Relaxed crystal structures

Rb2TeS4 (C2/m), relaxed in HSE06:
{"group": "C2/m", "cell": {"a": 11.057, "b": 8.295, "c": 5.004, "beta": 111.03}, "sites": [["Rb", "4i", 0.3227, 0, 0.6902], ["Te", "2a", 0, 0, 0], ["S", "8j", 0.0688, 0.2313, 0.7049]]}

Rb2TeS4 (P21/c), relaxed in HSE06:
{"group": "P2_1/n", "cell": {"a": 15.163, "b": 9.748, "c": 7.091, "beta": 106.89}, "sites": [["Rb", "4e", 0.3085, 0.7584, 0.3575], ["Rb", "4e", 0.6103, 0.8695, 0.2792], ["Te", "4e", 0.4371, 0.4358, 0.187], ["S", "4e", 0.3132, 0.4253, -0.0959], ["S", "4e", 0.3711, 0.4295, 0.442], ["S", "4e", 0.5002, 0.1985, 0.2066], ["S", "4e", 0.3951, 1.0684, 0.2048]]}

Er2AlS (Cmcm), relaxed in HSE06:
{"group": "Cmcm", "cell": {"a": 3.959, "b": 21.926, "c": 4.075}, "sites": [["Er", "4c", 0, 0.0726, 0.25], ["Er", "4c", 0, 0.3163, 0.25], ["Al", "4c", 0, 0.4615, 0.25], ["S", "4c", 0, 0.1944, 0.25]]}

Er2InH2 (I4/mmm), relaxed in HSE06:
{"group": "I4/mmm", "cell": {"a": 3.722, "c": 12.093}, "sites": [["Er", "4e", 0, 0, 0.3475], ["In", "2a", 0, 0, 0], ["H", "4d", 0, 0.5, 0.25]]}
